Relaxed structures from a DFT study of tmm adsorbed on Cu(111)

They can include metastable forms and reference structures, such as a clean host or a free molecule. Learned potentials proposed many of the starting structures, and made any amorphous part.

A slab (C4Cu64H6), relaxed in rev-vdW-DF2 with the first 32 atoms held:
74
Lattice="10.2041 0 0 -5.102 8.837 0 0 0 22.5" pbc="T T F"
Cu 1.276 0.736 6
Cu 3.826 0.736 6
Cu 6.378 0.736 6
Cu 8.929 0.736 6
Cu 0 2.946 6
Cu 2.551 2.946 6
Cu 5.102 2.946 6
Cu 7.653 2.946 6
Cu -1.276 5.155 6
Cu 1.275 5.155 6
Cu 3.826 5.155 6
Cu 6.378 5.155 6
Cu -2.551 7.364 6
Cu 0 7.364 6
Cu 2.551 7.364 6
Cu 5.102 7.364 6
Cu 0 0 8.083
Cu 2.551 0 8.083
Cu 5.102 0 8.083
Cu 7.653 0 8.083
Cu -1.276 2.209 8.083
Cu 1.275 2.209 8.083
Cu 3.826 2.209 8.083
Cu 6.378 2.209 8.083
Cu -2.551 4.418 8.083
Cu 0 4.418 8.083
Cu 2.551 4.418 8.083
Cu 5.102 4.418 8.083
Cu -3.827 6.628 8.083
Cu -1.276 6.628 8.083
Cu 1.276 6.628 8.083
Cu 3.826 6.628 8.083
Cu -0.031 1.495 10.134
Cu 2.518 1.489 10.141
Cu 5.071 1.485 10.142
Cu 7.624 1.49 10.142
Cu 3.792 3.702 10.14
Cu 6.352 3.703 10.142
Cu 5.072 5.912 10.141
Cu -3.856 8.117 10.136
Cu 3.792 8.117 10.134
Cu -1.304 3.721 10.163
Cu 1.24 3.723 10.16
Cu -2.559 5.902 10.16
Cu 2.497 5.902 10.16
Cu -1.289 8.102 10.16
Cu 1.227 8.105 10.163
Cu -0.034 5.911 10.256
Cu 1.234 0.755 12.205
Cu 3.781 0.782 12.198
Cu 6.351 0.785 12.197
Cu 8.895 0.756 12.205
Cu -0.038 2.929 12.168
Cu 2.529 2.944 12.193
Cu 7.597 2.945 12.197
Cu 5.065 2.967 12.205
Cu 3.817 5.175 12.193
Cu 6.315 5.172 12.198
Cu -2.619 7.403 12.171
Cu 2.547 7.405 12.168
Cu 5.065 7.391 12.205
Cu -1.387 5.13 12.321
Cu 1.317 5.13 12.325
Cu -0.033 7.473 12.321
C -1.307 5.203 14.376
C 1.195 5.201 14.373
C -0.057 5.925 14.394
C -0.054 7.368 14.376
H -1.269 4.166 14.725
H 1.155 4.168 14.734
H -2.183 5.752 14.736
H 2.07 5.752 14.734
H -0.967 7.854 14.736
H 0.863 7.853 14.724

A slab (C4Cu64H6), relaxed in rev-vdW-DF2 with the first 32 atoms held:
74
Lattice="10.2041 0 0 -5.102 8.837 0 0 0 22.5" pbc="T T F"
Cu 1.276 0.736 6
Cu 3.826 0.736 6
Cu 6.378 0.736 6
Cu 8.929 0.736 6
Cu 0 2.946 6
Cu 2.551 2.946 6
Cu 5.102 2.946 6
Cu 7.653 2.946 6
Cu -1.276 5.155 6
Cu 1.275 5.155 6
Cu 3.826 5.155 6
Cu 6.378 5.155 6
Cu -2.551 7.364 6
Cu 0 7.364 6
Cu 2.551 7.364 6
Cu 5.102 7.364 6
Cu 0 0 8.083
Cu 2.551 0 8.083
Cu 5.102 0 8.083
Cu 7.653 0 8.083
Cu -1.276 2.209 8.083
Cu 1.275 2.209 8.083
Cu 3.826 2.209 8.083
Cu 6.378 2.209 8.083
Cu -2.551 4.418 8.083
Cu 0 4.418 8.083
Cu 2.551 4.418 8.083
Cu 5.102 4.418 8.083
Cu -3.827 6.628 8.083
Cu -1.276 6.628 8.083
Cu 1.276 6.628 8.083
Cu 3.826 6.628 8.083
Cu -0.025 1.494 10.137
Cu 7.617 1.494 10.138
Cu -1.308 3.702 10.139
Cu -2.582 5.909 10.138
Cu -0.033 5.91 10.139
Cu 2.52 5.903 10.137
Cu 5.072 5.904 10.14
Cu -3.852 8.121 10.14
Cu 1.239 8.122 10.138
Cu 3.795 8.119 10.142
Cu 2.539 1.504 10.208
Cu 5.049 1.504 10.204
Cu 1.265 3.689 10.154
Cu 3.795 3.678 10.207
Cu 6.328 3.692 10.155
Cu -1.309 8.14 10.155
Cu 1.198 0.734 12.178
Cu 6.378 0.737 12.178
Cu 8.891 0.756 12.208
Cu -0.062 2.967 12.19
Cu 7.641 2.97 12.194
Cu -1.314 5.178 12.202
Cu 1.226 5.199 12.19
Cu 3.791 5.226 12.177
Cu 6.354 5.202 12.194
Cu -2.603 7.362 12.194
Cu -0.027 7.363 12.194
Cu 2.516 7.388 12.207
Cu 5.059 7.39 12.207
Cu 3.79 0.668 12.315
Cu 2.441 3.012 12.321
Cu 5.144 3.014 12.314
C 3.786 0.805 14.367
C 3.788 2.248 14.388
C 2.538 2.972 14.372
C 5.038 2.968 14.368
H 2.867 0.321 14.714
H 4.697 0.32 14.733
H 1.661 2.423 14.731
H 5.913 2.42 14.731
H 2.578 4.007 14.726
H 5.002 4.007 14.712

A slab (C4Cu64H6), relaxed in rev-vdW-DF2 with the first 32 atoms held:
74
Lattice="10.2041 0 0 -5.102 8.837 0 0 0 22.5" pbc="T T F"
Cu 1.276 0.736 6
Cu 3.826 0.736 6
Cu 6.378 0.736 6
Cu 8.929 0.736 6
Cu 0 2.946 6
Cu 2.551 2.946 6
Cu 5.102 2.946 6
Cu 7.653 2.946 6
Cu -1.276 5.155 6
Cu 1.275 5.155 6
Cu 3.826 5.155 6
Cu 6.378 5.155 6
Cu -2.551 7.364 6
Cu 0 7.364 6
Cu 2.551 7.364 6
Cu 5.102 7.364 6
Cu 0 0 8.083
Cu 2.551 0 8.083
Cu 5.102 0 8.083
Cu 7.653 0 8.083
Cu -1.276 2.209 8.083
Cu 1.275 2.209 8.083
Cu 3.826 2.209 8.083
Cu 6.378 2.209 8.083
Cu -2.551 4.418 8.083
Cu 0 4.418 8.083
Cu 2.551 4.418 8.083
Cu 5.102 4.418 8.083
Cu -3.827 6.628 8.083
Cu -1.276 6.628 8.083
Cu 1.276 6.628 8.083
Cu 3.826 6.628 8.083
Cu 2.514 1.494 10.138
Cu 5.077 1.494 10.137
Cu 3.793 3.702 10.139
Cu -2.582 5.903 10.137
Cu -0.03 5.903 10.14
Cu 2.52 5.909 10.138
Cu 5.068 5.91 10.139
Cu -3.863 8.122 10.138
Cu -1.307 8.119 10.142
Cu 1.25 8.121 10.14
Cu -0.054 1.504 10.205
Cu 7.64 1.503 10.207
Cu -1.308 3.678 10.207
Cu 1.225 3.692 10.155
Cu 6.366 3.689 10.153
Cu 3.793 8.139 10.155
Cu 1.275 0.737 12.179
Cu 6.299 0.733 12.178
Cu 3.788 0.755 12.208
Cu 2.538 2.97 12.194
Cu 5.039 2.967 12.19
Cu -1.312 5.225 12.178
Cu 1.252 5.201 12.193
Cu 3.788 5.177 12.202
Cu 6.327 5.199 12.19
Cu -2.587 7.388 12.208
Cu -0.044 7.389 12.207
Cu 2.499 7.362 12.193
Cu 5.075 7.363 12.194
Cu 8.891 0.667 12.314
Cu 0.041 3.013 12.314
Cu 7.541 3.01 12.32
C 8.877 0.796 14.367
C 8.877 2.239 14.388
C -0.078 2.96 14.367
C 7.626 2.961 14.372
H 7.959 0.309 14.712
H 9.789 0.312 14.732
H 0.797 2.412 14.732
H 6.749 2.411 14.727
H -0.115 3.999 14.712
H 7.664 3.996 14.728

A slab (C4Cu64H6), relaxed in rev-vdW-DF2 with the first 32 atoms held:
74
Lattice="10.2041 0 0 -5.102 8.837 0 0 0 22.5" pbc="T T F"
Cu 1.276 0.736 6
Cu 3.826 0.736 6
Cu 6.378 0.736 6
Cu 8.929 0.736 6
Cu 0 2.946 6
Cu 2.551 2.946 6
Cu 5.102 2.946 6
Cu 7.653 2.946 6
Cu -1.276 5.155 6
Cu 1.275 5.155 6
Cu 3.826 5.155 6
Cu 6.378 5.155 6
Cu -2.551 7.364 6
Cu 0 7.364 6
Cu 2.551 7.364 6
Cu 5.102 7.364 6
Cu 0 0 8.083
Cu 2.551 0 8.083
Cu 5.102 0 8.083
Cu 7.653 0 8.083
Cu -1.276 2.209 8.083
Cu 1.275 2.209 8.083
Cu 3.826 2.209 8.083
Cu 6.378 2.209 8.083
Cu -2.551 4.418 8.083
Cu 0 4.418 8.083
Cu 2.551 4.418 8.083
Cu 5.102 4.418 8.083
Cu -3.827 6.628 8.083
Cu -1.276 6.628 8.083
Cu 1.276 6.628 8.083
Cu 3.826 6.628 8.083
Cu 7.622 1.494 10.141
Cu -1.306 3.701 10.136
Cu 6.342 3.7 10.135
Cu -2.583 5.916 10.135
Cu -0.034 5.909 10.141
Cu 2.519 5.905 10.142
Cu 5.072 5.909 10.141
Cu 1.24 8.121 10.14
Cu 3.8 8.123 10.142
Cu -0.01 1.485 10.159
Cu 5.047 1.484 10.16
Cu 1.26 3.686 10.159
Cu 3.777 3.688 10.163
Cu -3.856 8.142 10.164
Cu -1.313 8.145 10.162
Cu 2.516 1.495 10.257
Cu 6.365 0.758 12.194
Cu 8.863 0.755 12.197
Cu -0.071 2.988 12.168
Cu 5.097 2.989 12.168
Cu 7.613 2.975 12.204
Cu -1.32 5.178 12.205
Cu 1.227 5.205 12.197
Cu 3.799 5.206 12.197
Cu 6.343 5.177 12.204
Cu -2.59 7.352 12.171
Cu -0.025 7.367 12.194
Cu 2.512 7.388 12.204
Cu 5.045 7.365 12.196
Cu 1.159 0.717 12.321
Cu 3.863 0.72 12.331
Cu 2.513 3.061 12.318
C 1.217 0.834 14.376
C 3.718 0.834 14.377
C 2.466 1.558 14.395
C 2.467 2.999 14.377
H 0.339 1.384 14.728
H 4.593 1.387 14.736
H 1.551 3.486 14.728
H 3.382 3.488 14.725
H -3.848 8.637 14.733
H -1.424 8.641 14.745

A slab (C4Cu64H6), relaxed in rev-vdW-DF2 with the first 32 atoms held:
74
Lattice="10.2041 0 0 -5.102 8.837 0 0 0 22.5" pbc="T T F"
Cu 1.276 0.736 6
Cu 3.826 0.736 6
Cu 6.378 0.736 6
Cu 8.929 0.736 6
Cu 0 2.946 6
Cu 2.551 2.946 6
Cu 5.102 2.946 6
Cu 7.653 2.946 6
Cu -1.276 5.155 6
Cu 1.275 5.155 6
Cu 3.826 5.155 6
Cu 6.378 5.155 6
Cu -2.551 7.364 6
Cu 0 7.364 6
Cu 2.551 7.364 6
Cu 5.102 7.364 6
Cu 0 0 8.083
Cu 2.551 0 8.083
Cu 5.102 0 8.083
Cu 7.653 0 8.083
Cu -1.276 2.209 8.083
Cu 1.275 2.209 8.083
Cu 3.826 2.209 8.083
Cu 6.378 2.209 8.083
Cu -2.551 4.418 8.083
Cu 0 4.418 8.083
Cu 2.551 4.418 8.083
Cu 5.102 4.418 8.083
Cu -3.827 6.628 8.083
Cu -1.276 6.628 8.083
Cu 1.276 6.628 8.083
Cu 3.826 6.628 8.083
Cu -0.034 1.492 10.139
Cu 2.52 1.484 10.137
Cu 5.072 1.485 10.14
Cu 7.622 1.491 10.138
Cu 1.239 3.704 10.138
Cu 3.795 3.7 10.142
Cu 6.352 3.703 10.14
Cu 2.514 5.913 10.138
Cu 5.077 5.913 10.137
Cu 3.793 8.12 10.139
Cu -1.309 3.721 10.155
Cu -2.563 5.921 10.207
Cu -0.053 5.924 10.205
Cu -3.837 8.107 10.154
Cu -1.309 8.097 10.207
Cu 1.225 8.111 10.155
Cu 1.226 0.78 12.19
Cu 3.79 0.807 12.177
Cu 6.354 0.784 12.194
Cu 8.89 0.759 12.202
Cu -0.026 2.944 12.194
Cu 7.602 2.944 12.194
Cu 2.516 2.97 12.207
Cu 5.059 2.971 12.207
Cu 1.276 5.155 12.178
Cu 3.788 5.174 12.208
Cu 6.3 5.151 12.178
Cu 2.538 7.388 12.194
Cu 5.038 7.386 12.19
Cu -1.308 5.087 12.315
Cu -2.664 7.426 12.321
Cu 0.04 7.435 12.313
C -1.296 5.221 14.367
C -1.32 6.664 14.388
C -2.582 7.365 14.373
C -0.083 7.406 14.366
H -2.204 4.72 14.718
H -0.374 4.754 14.727
H -3.45 6.798 14.726
H 0.802 6.876 14.735
H -2.563 8.399 14.732
H -0.139 8.446 14.706
